Relaxed structures from a DFT study of the hcp Ru(0001) / Zr-terminated CrB-type ZrSi(010) junction

They can include metastable forms and reference structures, such as a clean host or a free molecule. Learned potentials proposed many of the starting structures, and made any amorphous part.

One of the parted halves (75 Ru atoms), relaxed in r2SCAN with the first 30 atoms held:
75
Lattice="8.268 0 0 1.5078 11.7432 0 0 0 35" pbc="T T F"
Ru 2.775 1.569 6.5
Ru 5.531 1.569 6.5
Ru 8.287 1.569 6.5
Ru 1.423 3.917 6.5
Ru 4.179 3.917 6.5
Ru 6.935 3.917 6.5
Ru 2.827 6.266 6.5
Ru 5.583 6.266 6.5
Ru 8.339 6.266 6.5
Ru 1.475 8.614 6.5
Ru 4.231 8.614 6.5
Ru 6.987 8.614 6.5
Ru 2.879 10.963 6.5
Ru 5.635 10.963 6.5
Ru 8.391 10.963 6.5
Ru 1.402 2.346 8.618
Ru 4.158 2.346 8.618
Ru 6.914 2.346 8.618
Ru 2.806 4.694 8.618
Ru 5.562 4.694 8.618
Ru 8.318 4.694 8.618
Ru 1.454 7.043 8.618
Ru 4.21 7.043 8.618
Ru 6.966 7.043 8.618
Ru 2.858 9.392 8.618
Ru 5.614 9.392 8.618
Ru 8.37 9.392 8.618
Ru 4.262 11.74 8.618
Ru 7.018 11.74 8.618
Ru 9.774 11.74 8.618
Ru 2.777 1.569 10.737
Ru 5.533 1.569 10.737
Ru 8.289 1.569 10.737
Ru 1.425 3.918 10.737
Ru 4.181 3.917 10.737
Ru 6.937 3.917 10.737
Ru 2.829 6.266 10.737
Ru 5.585 6.266 10.737
Ru 8.341 6.266 10.737
Ru 1.477 8.615 10.737
Ru 4.233 8.615 10.737
Ru 6.989 8.615 10.737
Ru 2.881 10.963 10.737
Ru 5.637 10.963 10.737
Ru 8.393 10.963 10.737
Ru 1.403 2.347 12.873
Ru 4.159 2.347 12.873
Ru 6.915 2.347 12.873
Ru 2.807 4.696 12.873
Ru 5.563 4.695 12.873
Ru 8.319 4.695 12.873
Ru 1.455 7.044 12.873
Ru 4.211 7.044 12.873
Ru 6.967 7.044 12.873
Ru 2.859 9.393 12.873
Ru 5.615 9.393 12.873
Ru 8.371 9.392 12.872
Ru 1.507 11.741 12.873
Ru 4.263 11.741 12.873
Ru 7.019 11.741 12.873
Ru 2.78 1.571 14.907
Ru 5.536 1.571 14.907
Ru 8.291 1.571 14.907
Ru 1.428 3.92 14.907
Ru 4.183 3.92 14.907
Ru 6.94 3.92 14.907
Ru 2.831 6.269 14.907
Ru 5.588 6.269 14.907
Ru 8.343 6.268 14.906
Ru 1.479 8.618 14.907
Ru 4.236 8.617 14.907
Ru 6.991 8.617 14.906
Ru 2.884 10.966 14.907
Ru 5.64 10.966 14.906
Ru 8.396 10.966 14.907

One of the parted halves (35 Si and 35 Zr atoms), relaxed in r2SCAN with the first 28 atoms held:
70
Lattice="8.268 0 0 1.5078 11.7432 0 0 0 35" pbc="T T F"
Si 1.451 0.309 24.468
Si 6.391 1.987 24.468
Si 3.062 3.664 24.468
Si 8.002 5.342 24.468
Si 4.674 7.019 24.468
Si 1.346 8.697 24.468
Si 6.286 10.375 24.468
Zr 3.921 1.148 25.151
Zr 0.592 2.825 25.151
Zr 5.532 4.503 25.151
Zr 2.204 6.181 25.151
Zr 7.144 7.858 25.151
Zr 3.816 9.536 25.151
Zr 8.756 11.213 25.151
Zr 1.451 0.309 27.23
Zr 6.391 1.987 27.23
Zr 3.062 3.664 27.23
Zr 8.002 5.342 27.23
Zr 4.674 7.019 27.23
Zr 1.346 8.697 27.23
Zr 6.286 10.375 27.23
Si 3.921 1.148 27.912
Si 0.592 2.825 27.912
Si 5.532 4.503 27.912
Si 2.204 6.181 27.912
Si 7.144 7.858 27.912
Si 3.816 9.536 27.912
Si 8.756 11.213 27.912
Zr 1.451 0.31 17.399
Zr 6.391 1.987 17.399
Zr 3.063 3.665 17.399
Zr 8.002 5.343 17.399
Zr 4.675 7.019 17.4
Zr 1.347 8.696 17.399
Zr 6.287 10.375 17.399
Si 3.921 1.148 17.654
Si 0.593 2.826 17.658
Si 5.533 4.503 17.661
Si 2.205 6.181 17.652
Si 7.145 7.858 17.652
Si 3.817 9.536 17.664
Si 8.757 11.213 17.66
Si 8.055 1.148 19.454
Si 4.727 2.825 19.453
Si 1.399 4.503 19.453
Si 6.339 6.182 19.454
Si 3.011 7.858 19.454
Si 7.951 9.536 19.453
Si 4.623 11.214 19.454
Zr 5.585 0.309 20.12
Zr 2.257 1.987 20.12
Zr 7.197 3.664 20.12
Zr 3.869 5.342 20.12
Zr 8.809 7.02 20.12
Zr 5.481 8.698 20.12
Zr 2.153 10.375 20.121
Zr 8.055 1.148 22.22
Zr 4.727 2.826 22.22
Zr 1.399 4.503 22.22
Zr 6.338 6.181 22.22
Zr 3.011 7.858 22.22
Zr 7.951 9.536 22.22
Zr 4.622 11.213 22.22
Si 5.585 0.309 22.89
Si 2.257 1.987 22.89
Si 7.197 3.664 22.89
Si 3.868 5.342 22.89
Si 8.809 7.019 22.89
Si 5.481 8.697 22.89
Si 2.152 10.375 22.89
